Relaxed structures: BaPt4Al6

One point defect at a time was put into BaPt4Al6: Al vacancy (12-fold site); Pt vacancy (8-fold site). The perfect cell has 33 atoms. Its lattice was held, and the atoms relaxed.

A neutral Al vacancy (12-fold site) in BaPt4Al6 (P-6m2), 33-atom cell, relaxed in r2SCAN:
32
Lattice="3.6738 -6.3633 -4.129 -7.3477 0 -4.129 3.6738 6.3633 -4.129" pbc="T T T"
Pt -3.622 -2.115 -8.312
Pt 3.657 -2.111 -8.258
Ba -0.021 0.012 -8.258
Al -3.638 0.433 -8.256
Al 3.702 0.432 -8.268
Al -2.194 2.934 -8.26
Al -1.447 -3.378 -8.23
Pt 0.02 4.194 -8.204
Pt -1.415 -5.059 -6.201
Pt 1.428 -5.067 -6.194
Al -3.739 -3.68 -6.221
Al 3.66 -3.743 -6.213
Pt 0 -2.608 -6.186
Al -2.356 -1.286 -6.167
Al 2.241 -1.315 -6.195
Al 5.122 -1.233 -6.242
Pt 2.214 1.234 -6.188
Pt -2.297 1.29 -6.158
Pt 5.082 1.344 -6.23
Pt -5.1 1.462 -6.196
Pt 3.532 3.686 -6.191
Pt -3.635 3.828 -6.199
Al -1.414 5.08 -6.192
Al 1.398 5.065 -6.174
Al -0.045 2.545 -6.145
Al -1.472 -3.421 -4.157
Ba -7.218 -0.043 -4.243
Al 1.515 -3.413 -4.14
Al -3.635 0.395 -4.118
Al -2.197 2.942 -4.119
Al 2.187 2.979 -4.129
Ba 0.102 -0.091 -4.015

A neutral Al vacancy (12-fold site) in BaPt4Al6 (P-6m2), 33-atom cell, relaxed in PBEsol:
32
Lattice="3.6631 -6.3447 -4.1032 -7.3262 0 -4.1032 3.6631 6.3447 -4.1032" pbc="T T T"
Pt -3.614 -2.11 -8.258
Al -1.445 -3.365 -8.186
Pt 3.649 -2.107 -8.206
Ba -0.021 0.012 -8.206
Al -3.64 0.425 -8.196
Al 3.684 0.428 -8.217
Al -2.188 2.94 -8.217
Al 2.192 2.934 -8.227
Pt 0.02 4.185 -8.154
Pt -1.412 -5.041 -6.164
Pt 1.414 -5.046 -6.155
Al 3.651 -3.753 -6.171
Al -3.718 -3.695 -6.181
Al 2.219 -1.3 -6.158
Al 5.125 -1.229 -6.2
Pt 5.063 1.334 -6.187
Pt -5.077 1.433 -6.155
Pt 3.547 3.681 -6.154
Pt -3.629 3.805 -6.161
Al -1.427 5.073 -6.151
Pt -0.003 -2.601 -6.145
Al -2.322 -1.277 -6.129
Pt 2.217 1.241 -6.149
Pt -2.287 1.293 -6.122
Al -0.036 2.521 -6.109
Al 1.413 5.06 -6.139
Ba -7.208 -0.04 -4.212
Al 1.503 -3.384 -4.104
Al -3.644 0.39 -4.102
Al -2.192 2.94 -4.093
Al 2.183 2.969 -4.103
Ba 0.093 -0.083 -3.994

A neutral Pt vacancy (8-fold site) in BaPt4Al6 (P-6m2), 33-atom cell, relaxed in r2SCAN:
32
Lattice="3.6738 -6.3633 -4.129 -7.3477 0 -4.129 3.6738 6.3633 -4.129" pbc="T T T"
Al 1.402 -3.286 -8.338
Pt 3.642 -2.103 -8.258
Ba 0.017 -0.01 -8.258
Al -3.661 0.418 -8.268
Al -1.4 -3.409 -8.232
Pt -3.621 -2.138 -8.245
Al 3.547 0.429 -8.178
Al -2.193 2.961 -8.248
Pt -3.709 3.784 -6.254
Pt -1.306 -5.119 -6.214
Al -3.638 -3.778 -6.194
Al 3.919 -3.576 -6.194
Pt 0.106 -2.673 -6.174
Al -5.09 -1.304 -6.194
Al -2.221 -1.324 -6.193
Al 5.124 -1.182 -6.209
Pt -5.1 1.285 -6.236
Pt -2.299 1.283 -6.154
Pt 5.087 1.349 -6.233
Al -0.088 2.517 -6.178
Pt 3.685 3.775 -6.151
Al 1.382 4.757 -6.193
Al -1.439 5.072 -6.244
Al 2.235 -1.29 -6.143
Pt 2.216 1.32 -6.133
Ba 3.61 -6.299 -4.197
Al -1.421 -3.446 -4.155
Al -3.797 0.386 -4.192
Al 1.441 -3.268 -4.066
Pt -3.633 -2.158 -4.142
Ba -0.088 0.024 -4.061
Al 2.206 2.969 -4.129

A neutral Pt vacancy (8-fold site) in BaPt4Al6 (P-6m2), 33-atom cell, relaxed in PBEsol:
32
Lattice="3.6631 -6.3447 -4.1032 -7.3262 0 -4.1032 3.6631 6.3447 -4.1032" pbc="T T T"
Al 1.413 -3.3 -8.262
Al -1.409 -3.391 -8.192
Pt -3.62 -2.13 -8.193
Pt 3.635 -2.099 -8.206
Ba 0.02 -0.012 -8.206
Al -3.643 0.415 -8.211
Al 3.564 0.426 -8.15
Al -2.181 2.948 -8.202
Al 2.233 2.916 -8.221
Pt -1.309 -5.093 -6.173
Al -3.63 -3.786 -6.153
Al 3.821 -3.619 -6.156
Al -5.093 -1.289 -6.155
Al -2.199 -1.309 -6.157
Al 5.122 -1.204 -6.165
Pt -5.089 1.293 -6.192
Pt 5.07 1.338 -6.194
Pt -3.689 3.762 -6.21
Al 1.381 4.845 -6.154
Al -1.452 5.061 -6.197
Pt 0.093 -2.665 -6.136
Al 2.218 -1.273 -6.113
Pt -2.287 1.285 -6.116
Pt 2.224 1.314 -6.1
Al -0.059 2.511 -6.145
Pt 3.661 3.761 -6.118
Ba 3.617 -6.295 -4.155
Al 1.445 -3.287 -4.057
Pt -3.629 -2.145 -4.117
Ba -0.066 0.015 -4.051
Al -3.757 0.392 -4.149
Al 2.19 2.966 -4.103
